Relaxed structures from a DFT study of Cr on C's site in SiC (P63mc)

They can include metastable forms and reference structures, such as a clean host or a free molecule. Learned potentials proposed many of the starting structures, and made any amorphous part.

A periodic cell (C47CrSi48, charge +4), relaxed in r2SCAN:
96
Lattice="0 0 10.0772 9.2335 5.3309 0 0 10.6619 0" pbc="T T T"
Si 3.072 5.351 0
Si 4.62 7.979 0.001
Si 7.673 7.999 -0.001
Si 6.167 10.649 0
Si 9.219 10.676 0.001
Cr 1.343 11.433 1.337
C 1.534 2.635 1.875
C 4.638 2.682 1.883
C 3.061 5.309 1.889
C 6.154 5.348 1.877
C 1.525 7.943 1.892
C 4.585 7.984 1.89
C 7.641 8.013 1.892
C 9.203 10.641 1.89
C 3.049 10.68 1.871
C 6.125 10.661 1.889
C 7.704 13.319 1.878
Si 4.596 4.446 2.543
Si 3.07 7.078 2.544
Si 6.122 7.118 2.544
Si 7.661 9.783 2.543
Si 6.144 12.422 2.543
Si 9.223 12.406 2.544
Si 3.186 1.845 2.615
Si 7.505 4.335 2.595
Si 1.507 4.472 2.557
Si 9.109 7.219 2.639
Si 1.561 9.608 2.643
Si 4.622 9.735 2.556
C 1.523 4.427 4.428
C 4.604 4.437 4.42
C 7.684 4.437 4.416
C 3.062 7.094 4.424
C 6.136 7.109 4.424
C 4.594 9.77 4.428
C 7.673 9.767 4.424
C 6.143 12.433 4.42
C 9.222 12.422 4.423
C 3.075 1.778 4.45
C 9.204 7.113 4.465
C 1.527 9.745 4.467
Si 1.527 2.667 5.069
Si 4.628 2.674 5.068
Si 3.067 5.325 5.053
Si 6.124 5.344 5.053
Si 9.217 5.322 5.052
Si 1.527 7.952 5.074
Si 4.594 7.984 5.055
Si 7.651 8.009 5.075
Si 9.21 10.649 5.056
Si 3.073 10.653 5.067
Si 6.144 10.657 5.053
Si 7.688 13.295 5.053
C 4.61 2.663 6.938
C 3.062 5.323 6.931
C 6.138 5.322 6.926
C 9.206 5.316 6.932
C 1.525 7.979 6.944
C 4.601 7.988 6.933
C 7.672 7.995 6.945
C 6.14 10.654 6.931
C 9.218 10.655 6.933
C 7.677 13.318 6.926
C 1.524 2.656 6.96
C 3.061 10.655 6.959
Si 1.507 0.871 7.518
Si 3.081 3.558 7.544
Si 7.66 6.219 7.532
Si 3.067 8.858 7.548
Si 9.205 8.89 7.549
Si 4.622 11.553 7.542
Si 9.215 14.187 7.533
Si 6.148 3.551 7.556
Si 1.524 6.203 7.565
Si 4.598 6.213 7.556
Si 6.133 8.882 7.564
Si 7.679 11.539 7.556
C 3.102 3.575 9.443
C 7.647 6.225 9.434
C 3.075 8.861 9.449
C 9.21 8.896 9.45
C 4.646 11.563 9.441
C 9.212 14.173 9.435
C 1.547 0.894 9.488
C 6.15 3.552 9.453
C 1.529 6.212 9.461
C 4.605 6.217 9.454
C 6.144 8.882 9.46
C 7.684 11.543 9.455
Si 9.101 5.256 9.933
Si 1.547 2.801 9.978
Si 3.198 10.605 9.973
Si 4.625 2.672 10.069
Si 6.122 5.321 10.058
Si 1.529 7.979 10.075
Si 7.667 13.305 10.059

A periodic cell (C47CrSi48, charge +4, atomic moments summing to 1.5 μB), relaxed in r2SCAN:
96
Lattice="0 0 10.0772 9.2335 5.3309 0 0 10.6619 0" pbc="T T T"
Cr 1.422 11.477 1.286
C 1.503 2.639 1.887
C 4.63 2.675 1.882
C 3.06 5.317 1.886
C 6.149 5.34 1.876
C 1.508 7.96 1.891
C 4.584 7.982 1.887
C 7.643 7.989 1.889
C 3.049 10.643 1.888
C 9.205 10.639 1.886
C 6.133 10.655 1.887
C 7.698 13.318 1.877
Si 4.604 4.446 2.541
Si 1.514 4.48 2.549
Si 3.067 7.085 2.543
Si 6.116 7.106 2.54
Si 7.669 9.776 2.542
Si 6.152 12.427 2.541
Si 9.214 12.408 2.541
Si 7.559 4.365 2.575
Si 4.638 9.73 2.55
Si 3.184 12.496 2.617
Si 9.102 7.212 2.672
Si 1.573 9.615 2.677
C 3.074 1.774 4.45
C 1.522 4.425 4.422
C 4.603 4.435 4.417
C 7.681 4.435 4.417
C 3.059 7.094 4.422
C 6.133 7.104 4.42
C 4.595 9.767 4.424
C 7.673 9.764 4.421
C 6.142 12.431 4.418
C 9.219 12.422 4.421
C 9.2 7.108 4.482
C 1.526 9.745 4.487
Si 3.067 5.322 5.049
Si 6.125 5.336 5.048
Si 6.143 10.657 5.049
Si 7.684 13.299 5.049
Si 1.529 2.667 5.067
Si 4.628 2.672 5.065
Si 9.206 5.314 5.063
Si 1.523 7.947 5.078
Si 4.594 7.982 5.052
Si 7.642 8.006 5.076
Si 9.21 10.649 5.052
Si 3.076 10.652 5.069
C 4.609 2.662 6.937
C 3.06 5.323 6.928
C 6.136 5.32 6.923
C 9.203 5.314 6.931
C 1.523 7.976 6.946
C 4.602 7.987 6.93
C 7.668 7.994 6.943
C 6.14 10.651 6.928
C 9.218 10.654 6.93
C 7.676 13.316 6.925
C 1.523 2.659 6.953
C 3.065 10.652 6.955
Si 1.506 0.87 7.501
Si 3.081 3.558 7.54
Si 7.656 6.218 7.531
Si 3.067 8.856 7.544
Si 9.202 8.89 7.542
Si 4.623 11.552 7.54
Si 9.213 14.186 7.534
Si 6.148 3.55 7.555
Si 1.523 6.201 7.565
Si 4.599 6.212 7.553
Si 6.132 8.881 7.564
Si 7.679 11.539 7.553
C 1.544 0.891 9.434
C 3.103 3.577 9.444
C 7.644 6.226 9.429
C 3.075 8.857 9.445
C 9.207 8.896 9.445
C 4.65 11.563 9.443
C 9.212 14.176 9.434
C 6.151 3.552 9.452
C 1.528 6.215 9.461
C 4.605 6.215 9.451
C 6.144 8.88 9.46
C 7.686 11.544 9.452
Si 9.117 5.273 9.911
Si 1.546 2.796 9.951
Si 3.2 10.602 9.953
Si 4.625 2.671 10.068
Si 6.123 5.32 10.061
Si 3.071 5.354 10.076
Si 1.524 7.984 10.074
Si 4.621 7.976 10.076
Si 7.673 7.993 10.072
Si 6.172 10.647 10.076
Si 9.218 10.676 10.075
Si 7.669 13.307 10.063

A periodic cell (C47CrSi48, charge +4, atomic moments summing to 3 μB), relaxed in r2SCAN:
96
Lattice="0 0 10.0772 9.2335 5.3309 0 0 10.6619 0" pbc="T T T"
Si 4.611 2.663 -0.001
Si 3.067 5.342 0.002
Si 4.616 7.973 0.003
Si 6.16 10.648 0.001
Si 9.212 10.673 0.003
Cr 1.307 0.756 1.297
C 1.529 2.666 1.898
C 4.628 2.673 1.887
C 3.073 5.317 1.889
C 6.159 5.345 1.876
C 1.524 7.939 1.885
C 4.591 7.991 1.891
C 7.637 8.013 1.885
C 9.216 10.641 1.891
C 3.073 10.656 1.898
C 6.137 10.666 1.888
C 7.707 13.323 1.876
Si 4.613 4.44 2.542
Si 3.087 7.075 2.544
Si 6.12 7.113 2.541
Si 7.669 9.798 2.544
Si 6.15 12.437 2.542
Si 9.219 12.406 2.541
Si 7.581 4.377 2.569
Si 1.532 4.48 2.558
Si 4.645 9.748 2.558
Si 3.164 12.487 2.611
Si 9.11 7.309 2.686
Si 1.646 9.568 2.684
C 3.072 1.774 4.45
C 1.529 4.436 4.429
C 4.605 4.436 4.42
C 7.688 4.439 4.415
C 3.066 7.096 4.423
C 6.136 7.106 4.421
C 4.606 9.768 4.429
C 7.678 9.77 4.424
C 6.143 12.434 4.42
C 9.222 12.424 4.421
C 9.207 7.119 4.485
C 1.534 9.745 4.484
Si 6.128 5.338 5.043
Si 7.686 13.3 5.043
Si 1.54 2.678 5.069
Si 4.626 2.671 5.065
Si 3.071 5.325 5.055
Si 9.213 5.319 5.053
Si 1.527 7.943 5.077
Si 4.598 7.986 5.055
Si 7.642 8.013 5.076
Si 3.088 10.656 5.069
Si 6.146 10.66 5.054
Si 9.216 10.652 5.055
C 1.526 2.666 6.949
C 4.607 2.66 6.938
C 3.063 5.322 6.934
C 6.133 5.319 6.921
C 9.209 5.317 6.935
C 1.53 7.972 6.943
C 4.602 7.987 6.933
C 7.668 8.001 6.942
C 3.072 10.65 6.948
C 6.141 10.654 6.933
C 9.217 10.653 6.933
C 7.672 13.314 6.921
Si 1.532 0.883 7.494
Si 7.645 6.227 7.508
Si 3.069 8.86 7.547
Si 9.207 8.889 7.548
Si 4.62 11.55 7.55
Si 9.215 14.169 7.507
Si 6.144 3.547 7.555
Si 3.079 3.557 7.55
Si 1.524 6.196 7.566
Si 4.597 6.212 7.556
Si 6.128 8.884 7.566
Si 7.678 11.537 7.556
C 1.507 0.871 9.424
C 7.619 6.231 9.421
C 3.069 8.851 9.445
C 9.199 8.895 9.444
C 4.626 11.553 9.45
C 9.206 14.144 9.421
C 6.141 3.546 9.454
C 3.085 3.561 9.45
C 1.525 6.205 9.461
C 4.598 6.21 9.454
C 6.136 8.88 9.461
C 7.677 11.539 9.454
Si 9.093 5.25 9.711
Si 1.525 2.8 10.012
Si 3.189 10.582 10.015
Si 6.11 5.313 10.064
Si 1.532 7.97 10.069
Si 7.668 8.004 10.069
Si 7.656 13.297 10.064

A periodic cell (C47CrSi48, charge +2, atomic moments summing to 1.6 μB), relaxed in r2SCAN:
96
Lattice="0 0 10.0772 9.2335 5.3309 0 0 10.6619 0" pbc="T T T"
Si 3.069 5.345 0.013
Si 6.142 5.333 0.005
Si 9.225 10.674 0.005
Si 7.679 13.329 0.013
C 7.55 8.079 1.806
C 1.508 2.662 1.935
C 4.615 2.687 1.886
C 3.063 5.34 1.9
C 6.143 5.336 1.894
C 9.22 5.36 1.936
C 1.52 7.988 1.886
C 4.586 8.003 1.882
C 3.09 10.655 1.871
C 6.135 10.686 1.882
C 9.222 10.671 1.893
C 7.68 13.336 1.899
Si 9.027 7.227 2.25
Si 7.661 4.438 2.545
Si 1.524 4.473 2.545
Si 4.598 4.456 2.526
Si 3.061 7.115 2.524
Si 6.097 7.106 2.505
Si 1.561 9.737 2.474
Si 4.619 9.772 2.514
Si 7.666 9.822 2.504
Si 3.12 12.436 2.475
Si 6.141 12.448 2.523
Si 9.212 12.446 2.526
Cr 1.087 1.146 3.781
C 4.595 4.444 4.419
C 1.55 4.516 4.433
C 3.081 7.142 4.417
C 6.172 7.091 4.396
C 1.548 9.803 4.413
C 4.63 9.765 4.409
C 7.719 9.767 4.395
C 3.055 12.416 4.413
C 6.131 12.419 4.415
C 9.22 12.456 4.42
C 7.637 15.057 4.434
Si 4.627 8 5.042
Si 7.717 7.983 5.009
Si 6.158 10.65 5.043
Si 4.606 2.674 5.056
Si 6.131 5.321 5.055
Si 3.089 5.372 5.061
Si 1.526 8 5.056
Si 3.128 10.634 5.088
Si 9.229 10.689 5.053
Si 7.664 13.296 5.06
Si 1.616 2.829 5.167
Si 9.131 15.841 5.169
C 4.608 2.668 6.935
C 3.079 5.341 6.942
C 6.148 5.333 6.936
C 1.532 8.002 6.935
C 4.615 7.994 6.919
C 7.724 7.98 6.91
C 3.077 10.662 6.946
C 6.157 10.664 6.919
C 9.228 10.668 6.935
C 7.686 13.322 6.941
C 1.549 2.686 6.992
C 9.221 15.973 6.994
Si 6.148 8.89 7.525
Si 1.54 0.889 7.571
Si 3.094 3.575 7.595
Si 6.153 3.556 7.568
Si 1.537 6.221 7.568
Si 4.616 6.225 7.57
Si 7.68 6.214 7.577
Si 3.077 8.878 7.565
Si 9.232 8.902 7.576
Si 7.69 11.549 7.57
Si 4.623 11.555 7.565
Si 9.224 14.192 7.596
C 6.127 8.903 9.412
C 1.539 0.891 9.465
C 3.074 3.566 9.484
C 6.151 3.561 9.458
C 1.532 6.222 9.458
C 4.61 6.225 9.461
C 7.684 6.231 9.467
C 3.066 8.885 9.453
C 9.22 8.891 9.467
C 4.612 11.563 9.453
C 7.688 11.556 9.46
C 9.223 14.215 9.484
Si 7.642 8.027 10.01
Si 1.532 2.665 10.068
Si 4.617 2.676 10.075
Si 9.231 5.338 10.068
Si 1.531 7.992 10.076
Si 4.602 8 10.067
Si 3.085 10.658 10.061
Si 6.146 10.674 10.067

A periodic cell (C47CrSi48), relaxed in r2SCAN:
96
Lattice="0 0 10.0772 9.2335 5.3309 0 0 10.6619 0" pbc="T T T"
Si 0.001 5.336 0.007
Si 1.55 7.989 0.021
Si 4.613 8.001 0.016
Si 3.082 10.661 0.007
Si 6.154 10.675 0.021
Si 7.697 13.322 0.016
C 1.689 2.752 1.758
C 0.026 0.015 1.907
C 0.004 5.338 1.892
C 3.094 5.348 1.878
C 6.141 5.322 1.873
C 1.558 7.995 1.904
C 4.631 8.008 1.899
C 7.72 8.012 1.907
C 3.086 10.662 1.892
C 6.164 10.678 1.904
C 4.639 13.333 1.878
C 7.712 13.333 1.899
Si 0.199 1.892 2.21
Si 4.614 4.441 2.514
Si 1.557 4.475 2.506
Si 7.683 4.456 2.512
Si 0.015 7.114 2.53
Si 3.096 7.11 2.53
Si 6.162 7.091 2.512
Si 1.559 9.767 2.55
Si 4.629 9.784 2.53
Si 7.699 9.794 2.55
Si 3.114 12.439 2.506
Si 6.166 12.454 2.53
Cr 8.371 6.612 3.919
C 3.014 1.761 4.39
C 1.494 4.396 4.39
C 4.602 4.434 4.408
C 7.69 4.467 4.412
C 0.006 7.115 4.423
C 3.101 7.075 4.422
C 6.175 7.091 4.412
C 1.592 9.696 4.442
C 4.626 9.776 4.424
C 7.654 9.859 4.442
C 6.138 12.474 4.422
Si 1.286 2.521 4.912
Si 4.566 2.663 5.026
Si 3.051 5.289 5.026
Si 4.637 7.993 5.046
Si 3.084 10.655 5.039
Si 9.231 10.671 5.04
Si 7.701 13.346 5.046
Si 6.136 5.32 5.061
Si 1.568 7.951 5.057
Si 6.131 10.709 5.058
Si 7.623 8.155 5.201
Si 0.101 10.52 5.2
C 1.483 2.633 6.88
C 4.604 2.66 6.909
C 3.067 5.322 6.909
C 6.155 5.33 6.934
C 1.541 7.976 6.945
C 4.614 7.995 6.936
C 3.076 10.658 6.931
C 6.139 10.674 6.945
C 9.229 10.662 6.931
C 7.692 13.325 6.936
C 7.653 8.036 7.036
C 0.013 10.606 7.036
Si 3.055 3.541 7.497
Si 1.539 6.205 7.564
Si 4.608 6.216 7.555
Si 7.697 6.221 7.562
Si 0.005 8.843 7.609
Si 3.073 8.88 7.565
Si 6.122 8.91 7.609
Si 9.229 8.889 7.57
Si 1.541 11.544 7.57
Si 7.689 11.548 7.565
Si 4.605 11.556 7.564
Si 6.148 14.209 7.555
C 3.11 3.572 9.388
C 4.621 6.229 9.448
C 6.166 14.214 9.448
C 0.011 3.561 9.459
C 1.544 6.216 9.459
C 7.694 6.219 9.465
C 0.008 8.866 9.492
C 3.078 8.886 9.46
C 6.143 8.901 9.492
C 1.551 11.556 9.459
C 4.617 11.556 9.459
C 7.696 11.55 9.46
Si 1.593 2.697 9.99
Si 4.625 2.672 10.064
Si 3.087 5.335 10.064
Si 6.15 5.328 10.07
Si 7.693 8 10.074
Si 0.002 10.658 10.074

A periodic cell (C47CrSi48, atomic moments summing to 1.6 μB), relaxed in r2SCAN:
96
Lattice="0 0 10.0772 9.2335 5.3309 0 0 10.6619 0" pbc="T T T"
Si 0.01 5.337 0.003
Si 6.165 5.335 0.002
Si 1.555 7.99 0.018
Si 4.618 8.006 0.015
Si 3.089 10.666 0.003
Si 6.159 10.678 0.018
Si 7.704 13.322 0.015
C 1.687 2.75 1.759
C 0.015 5.341 1.888
C 3.105 5.35 1.877
C 6.168 5.337 1.893
C 1.563 7.999 1.901
C 4.635 8.012 1.899
C 7.72 8.021 1.875
C 0.034 10.67 1.876
C 3.095 10.668 1.888
C 6.171 10.68 1.901
C 4.647 13.34 1.877
C 7.718 13.334 1.899
Si 0.19 1.886 2.216
Si 4.63 4.449 2.517
Si 1.567 4.474 2.506
Si 0.021 7.115 2.528
Si 3.101 7.112 2.528
Si 6.171 7.117 2.518
Si 1.565 9.774 2.536
Si 4.634 9.788 2.527
Si 7.709 9.794 2.536
Si 3.119 12.446 2.506
Si 6.171 12.456 2.528
Si 7.71 15.112 2.518
Cr 8.483 6.676 4.032
C 3.036 1.769 4.389
C 1.513 4.409 4.389
C 4.619 4.443 4.409
C 0.01 7.114 4.42
C 3.101 7.075 4.418
C 6.167 7.119 4.421
C 1.614 9.687 4.432
C 4.628 9.779 4.42
C 7.659 9.88 4.433
C 6.138 12.473 4.418
C 7.711 15.108 4.422
Si 1.308 2.532 4.91
Si 4.579 2.669 5.026
Si 0.012 5.341 5.035
Si 3.063 5.295 5.025
Si 4.623 7.999 5.046
Si 3.093 10.665 5.035
Si 7.701 13.33 5.046
Si 6.155 5.33 5.055
Si 1.574 7.944 5.052
Si 6.128 10.717 5.052
Si 7.576 8.211 5.229
Si 0.127 10.451 5.228
C 1.495 2.639 6.882
C 4.612 2.666 6.91
C 0.003 5.332 6.927
C 3.077 5.324 6.91
C 6.164 5.335 6.931
C 1.546 7.978 6.94
C 4.613 7.998 6.936
C 3.081 10.662 6.927
C 6.144 10.675 6.94
C 7.695 13.321 6.936
C 7.653 8.037 7.051
C 0.015 10.604 7.05
Si 3.062 3.543 7.5
Si 0.008 3.56 7.567
Si 1.547 6.207 7.562
Si 4.616 6.218 7.556
Si 7.699 6.221 7.573
Si 0.007 8.836 7.611
Si 3.076 8.884 7.564
Si 6.118 8.914 7.612
Si 7.694 11.547 7.564
Si 1.55 11.552 7.567
Si 4.611 11.562 7.562
Si 6.155 14.214 7.556
C 3.116 3.575 9.391
C 0.019 3.566 9.452
C 1.553 6.219 9.457
C 4.632 6.232 9.452
C 7.704 6.224 9.465
C 0.013 8.86 9.485
C 3.083 8.889 9.459
C 6.142 8.907 9.486
C 1.559 11.559 9.452
C 4.624 11.561 9.457
C 7.702 11.55 9.459
C 6.175 14.221 9.452
Si 1.598 2.698 9.993
Si 4.631 2.677 10.064
Si 3.096 5.336 10.064
Si 7.697 8.012 10.061
Si 0.015 10.655 10.062

A periodic cell (C47CrSi48, charge -2), relaxed in r2SCAN:
96
Lattice="0 0 10.0772 9.2335 5.3309 0 0 10.6619 0" pbc="T T T"
Si 0.001 0.017 0.025
Si 1.525 2.657 0.026
Si 7.71 7.988 0.025
C 0 0.007 1.941
C 1.533 2.662 1.941
C 4.629 2.671 1.871
C 0.001 5.327 1.877
C 3.089 5.338 1.871
C 6.16 5.333 1.876
C 1.539 7.983 1.87
C 4.605 8.003 1.87
C 7.701 7.993 1.94
C 3.075 10.664 1.877
C 6.144 10.668 1.87
C 7.695 13.314 1.87
Si 4.624 4.446 2.516
Si 1.554 4.452 2.517
Si -0.001 7.098 2.516
Si 3.077 7.108 2.518
Si 6.137 7.115 2.513
Si 1.54 9.754 2.515
Si 4.608 9.778 2.516
Si 7.678 9.785 2.514
Si 3.094 12.446 2.517
Si 6.155 12.438 2.518
Si 7.692 15.085 2.514
Si 9.232 7.108 2.822
C 1.602 4.519 4.385
C 4.642 4.457 4.408
C 0 7.079 4.409
C 3.078 7.108 4.41
C 6.054 7.125 4.381
C 1.575 9.68 4.383
C 4.591 9.788 4.41
C 7.631 9.851 4.382
C 6.155 12.438 4.41
C 3.175 12.455 4.386
C 7.659 15.008 4.382
Si 1.703 2.761 5.007
Si 0.002 5.277 5.028
Si 3.118 5.357 5.031
Si 6.207 5.36 5.028
Si 1.542 7.948 5.032
Si 4.574 8.02 5.031
Si 7.518 8.095 4.999
Si 3.033 10.689 5.028
Si 6.115 10.688 5.032
Si 4.659 13.348 5.031
Si 7.693 13.278 5.031
Si 9.23 15.792 4.999
Cr 9.226 7.105 5.671
C 4.627 2.673 6.921
C 0.001 5.343 6.909
C 3.09 5.336 6.921
C 6.145 5.324 6.912
C 1.538 7.985 6.922
C 4.609 8.004 6.923
C 3.089 10.657 6.908
C 6.145 10.666 6.923
C 7.697 13.316 6.923
C 1.578 2.688 6.954
C 7.657 8.017 6.952
C -0.001 10.618 6.952
Si 0.004 3.578 7.519
Si 1.545 6.212 7.541
Si 4.621 6.226 7.544
Si 7.676 6.208 7.514
Si 0.003 8.896 7.549
Si 3.07 8.885 7.542
Si 6.168 8.881 7.549
Si 1.562 11.54 7.519
Si 7.692 11.543 7.543
Si 4.614 11.559 7.541
Si 6.164 14.215 7.543
Si 3.073 3.55 7.551
C 1.535 0.892 9.448
C 0.002 3.548 9.448
C 1.542 6.212 9.439
C 4.623 6.225 9.441
C 7.702 6.223 9.445
C 3.072 8.889 9.44
C 7.695 11.543 9.44
C 4.612 11.556 9.439
C 6.164 14.218 9.441
C 3.082 3.556 9.463
C 0.002 8.884 9.462
C 6.156 8.886 9.462
Si 4.621 2.671 10.067
Si 0.001 5.32 10.066
Si 3.086 5.331 10.067
Si 6.166 5.336 10.065
Si 1.536 7.99 10.066
Si 4.614 8.004 10.066
Si 3.069 10.668 10.067
Si 6.149 10.662 10.065
Si 7.699 13.321 10.066

A periodic cell (C47CrSi48, charge -1, atomic moments summing to 0.8 μB), relaxed in r2SCAN:
96
Lattice="0 0 10.0772 9.2335 5.3309 0 0 10.6619 0" pbc="T T T"
Si 1.531 2.661 0.029
Si 9.231 5.345 0.027
Si 7.707 7.987 0.026
C 1.537 2.664 1.94
C -0.001 5.329 1.879
C 3.088 5.338 1.871
C 6.157 5.332 1.876
C 9.232 5.336 1.938
C 1.538 7.986 1.874
C 4.606 8.002 1.869
C 7.699 7.993 1.938
C 3.075 10.662 1.88
C 6.146 10.666 1.873
C 4.627 13.332 1.872
C 7.694 13.315 1.87
Si 4.62 4.445 2.513
Si 1.551 4.458 2.509
Si 3.076 7.109 2.514
Si 6.134 7.111 2.508
Si 1.54 9.757 2.514
Si 4.61 9.775 2.514
Si 7.681 9.783 2.514
Si 3.096 12.442 2.509
Si 6.155 12.437 2.514
Si 9.231 12.433 2.514
Si 7.686 15.084 2.508
Si 9.232 7.108 2.781
C 4.629 4.45 4.409
C 1.59 4.536 4.383
C 3.073 7.116 4.408
C 6.048 7.111 4.379
C 1.567 9.703 4.391
C 4.599 9.78 4.41
C 7.647 9.833 4.391
C 3.181 12.438 4.384
C 6.157 12.429 4.408
C 9.23 12.421 4.409
C 7.64 15.007 4.379
Si 1.775 2.806 4.995
Si 6.184 5.348 5.025
Si 3.113 5.366 5.032
Si 1.539 7.96 5.034
Si 4.572 8.015 5.031
Si 7.503 8.068 4.993
Si 9.23 10.633 5.028
Si 3.052 10.673 5.028
Si 6.124 10.68 5.034
Si 4.663 13.34 5.032
Si 7.686 13.278 5.031
Si 9.196 15.785 4.993
Cr 0.037 1.793 5.63
C 1.565 2.68 6.929
C 0 5.339 6.914
C 3.084 5.336 6.922
C 6.15 5.327 6.912
C 1.536 7.989 6.923
C 4.61 8 6.923
C 7.668 8.01 6.944
C -0.001 10.631 6.943
C 3.085 10.657 6.913
C 6.148 10.662 6.923
C 4.624 13.33 6.922
C 7.694 13.319 6.923
Si 3.078 3.554 7.547
Si 1.543 6.218 7.548
Si 4.62 6.225 7.548
Si 7.678 6.21 7.531
Si 3.073 8.882 7.548
Si 7.69 11.546 7.548
Si 4.619 11.554 7.547
Si 6.162 14.215 7.548
Si 0 8.892 7.551
Si 6.163 8.88 7.55
Si 9.225 8.913 7.551
Si 1.561 11.527 7.554
C 1.541 6.215 9.442
C 4.623 6.224 9.441
C 3.074 8.888 9.441
C 7.695 11.544 9.441
C 4.614 11.554 9.442
C 6.163 14.218 9.441
C 1.537 0.894 9.459
C 0.005 3.549 9.457
C 3.082 3.556 9.458
C 7.701 6.223 9.45
C 0.002 8.887 9.46
C 6.159 8.885 9.46
Si 4.622 2.671 10.067
Si 0 5.328 10.071
Si 3.086 5.333 10.067
Si 6.162 5.334 10.067
Si 1.537 7.993 10.068
Si 4.614 8.002 10.066
Si 3.076 10.663 10.071
Si 6.151 10.662 10.068
Si 7.698 13.322 10.066

A periodic cell (C47CrSi48, charge +1, atomic moments summing to 0.8 μB), relaxed in r2SCAN:
96
Lattice="0 0 10.0772 9.2335 5.3309 0 0 10.6619 0" pbc="T T T"
Si 0.002 5.337 0.007
Si 1.548 7.994 0.017
Si 4.61 8.002 0.003
Si 3.084 10.66 0.006
Si 6.158 10.671 0.017
Si 7.696 13.319 0.003
C 1.674 2.743 1.791
C 0.018 0.016 1.93
C 0.004 5.337 1.894
C 3.094 5.349 1.881
C 6.142 5.323 1.875
C 1.55 7.999 1.903
C 4.617 8.011 1.886
C 7.718 8.004 1.93
C 3.085 10.662 1.893
C 6.164 10.67 1.903
C 4.641 13.332 1.881
C 7.707 13.32 1.886
Si 0.188 1.886 2.236
Si 4.612 4.44 2.517
Si 1.557 4.483 2.502
Si 0.012 7.113 2.528
Si 3.087 7.114 2.525
Si 6.121 7.104 2.498
Si 4.627 9.782 2.528
Si 3.122 12.435 2.502
Si 6.165 12.444 2.525
Si 7.674 15.076 2.498
Si 1.561 9.767 2.553
Si 7.699 9.796 2.554
Cr 8.222 6.525 3.809
C 3.045 1.757 4.39
C 1.506 4.425 4.39
C 4.604 4.436 4.41
C 7.68 4.457 4.405
C 0.005 7.119 4.422
C 3.092 7.089 4.418
C 6.162 7.088 4.406
C 1.578 9.726 4.445
C 4.629 9.773 4.422
C 7.673 9.831 4.445
C 6.146 12.459 4.418
Si 1.436 2.607 4.958
Si 4.592 2.667 5.035
Si 3.067 5.309 5.035
Si 4.628 7.995 5.049
Si 3.09 10.65 5.049
Si 9.229 10.678 5.049
Si 7.699 13.337 5.049
Si 6.128 5.315 5.076
Si 1.559 7.967 5.06
Si 6.14 10.694 5.06
Si 7.635 8.115 5.179
Si 0.072 10.551 5.178
C 1.492 2.638 6.888
C 0 5.332 6.935
C 3.07 5.327 6.914
C 6.156 5.331 6.942
C 1.54 7.985 6.944
C 4.616 7.997 6.935
C 3.079 10.661 6.935
C 6.146 10.669 6.944
C 4.609 13.322 6.914
C 7.695 13.327 6.935
C 7.669 8.021 7.013
C 0.009 10.627 7.012
Si 3.071 3.55 7.51
Si 1.54 6.214 7.567
Si 4.609 6.219 7.559
Si 7.694 6.219 7.571
Si 0.005 8.854 7.599
Si 3.075 8.883 7.566
Si 6.132 8.904 7.599
Si 9.228 8.894 7.573
Si 1.544 11.54 7.573
Si 7.692 11.548 7.566
Si 4.612 11.553 7.567
Si 6.152 14.209 7.559
C 3.103 3.568 9.401
C 1.549 0.896 9.464
C 0.012 3.558 9.464
C 1.542 6.22 9.46
C 4.619 6.227 9.451
C 7.694 6.219 9.471
C 0.006 8.875 9.486
C 3.078 8.888 9.458
C 6.15 8.895 9.487
C 7.698 11.548 9.458
C 4.619 11.553 9.46
C 6.164 14.213 9.45
Si 1.588 2.693 10.005
Si 0 0 10.075
Si 3.084 5.337 10.065
Si 6.148 5.326 10.068
Si 7.694 7.997 10.075
Si 4.625 13.329 10.065

A periodic cell (C47CrSi48, charge +1, atomic moments summing to 2.4 μB), relaxed in r2SCAN:
96
Lattice="0 0 10.0772 9.2335 5.3309 0 0 10.6619 0" pbc="T T T"
Si 4.617 2.675 0.007
Si 3.073 5.346 0.014
Si 6.142 5.335 0.003
Si 1.532 7.993 0.007
Si 9.224 10.673 0.003
Si 7.68 13.325 0.014
C 7.569 8.069 1.796
C 1.509 2.691 1.886
C 4.605 2.684 1.893
C 3.063 5.349 1.898
C 6.137 5.336 1.889
C 9.197 5.346 1.887
C 1.517 7.998 1.894
C 4.589 8.009 1.879
C 3.065 10.669 1.888
C 6.131 10.68 1.879
C 9.219 10.676 1.889
C 7.672 13.332 1.898
Si 9.059 7.21 2.272
Si 3.076 1.794 2.494
Si 7.66 4.439 2.532
Si 1.524 4.473 2.532
Si 4.596 4.457 2.526
Si 3.063 7.124 2.524
Si 6.111 7.111 2.502
Si 1.523 9.765 2.493
Si 4.604 9.78 2.514
Si 7.669 9.809 2.501
Si 6.134 12.442 2.524
Si 9.209 12.448 2.527
Cr 0.954 1.219 3.987
C 3.061 1.786 4.424
C 4.597 4.444 4.419
C 1.564 4.549 4.427
C 3.099 7.146 4.416
C 6.194 7.092 4.391
C 7.73 9.747 4.391
C 1.521 9.785 4.425
C 4.62 9.771 4.407
C 6.136 12.4 4.414
C 9.221 12.454 4.42
C 7.612 15.027 4.428
Si 4.615 2.667 5.05
Si 6.13 5.323 5.044
Si 7.839 7.912 4.956
Si 4.648 8.004 5.033
Si 6.166 10.63 5.033
Si 9.228 10.688 5.043
Si 3.1 5.385 5.053
Si 1.536 7.998 5.051
Si 3.103 10.649 5.077
Si 7.658 13.279 5.053
Si 1.638 2.888 5.197
Si 9.085 15.793 5.202
C 4.618 2.666 6.935
C 3.086 5.342 6.939
C 6.149 5.33 6.93
C 1.538 7.995 6.936
C 4.623 7.995 6.914
C 7.741 7.97 6.891
C 3.075 10.664 6.941
C 6.16 10.656 6.914
C 9.232 10.667 6.929
C 7.689 13.314 6.939
C 1.567 2.703 7.019
C 9.214 15.949 7.021
Si 6.167 8.879 7.511
Si 1.536 0.89 7.566
Si 3.111 3.579 7.603
Si 1.542 6.219 7.566
Si 4.621 6.229 7.566
Si 7.681 6.215 7.574
Si 3.082 8.88 7.561
Si 9.232 8.899 7.573
Si 7.69 11.543 7.566
Si 4.623 11.55 7.561
Si 6.158 14.215 7.566
Si 9.228 14.175 7.605
C 6.131 8.901 9.402
C 1.531 0.895 9.459
C 3.088 3.572 9.48
C 6.153 3.56 9.458
C 1.534 6.222 9.458
C 4.611 6.228 9.457
C 7.676 6.231 9.458
C 3.066 8.889 9.454
C 9.216 8.897 9.457
C 4.609 11.561 9.454
C 7.686 11.553 9.457
C 9.224 14.201 9.481
Si 7.646 8.025 10.012
Si 1.534 2.68 10.057
Si 9.219 5.33 10.057
Si 4.606 8.005 10.065
Si 3.072 10.666 10.071
Si 6.144 10.668 10.064
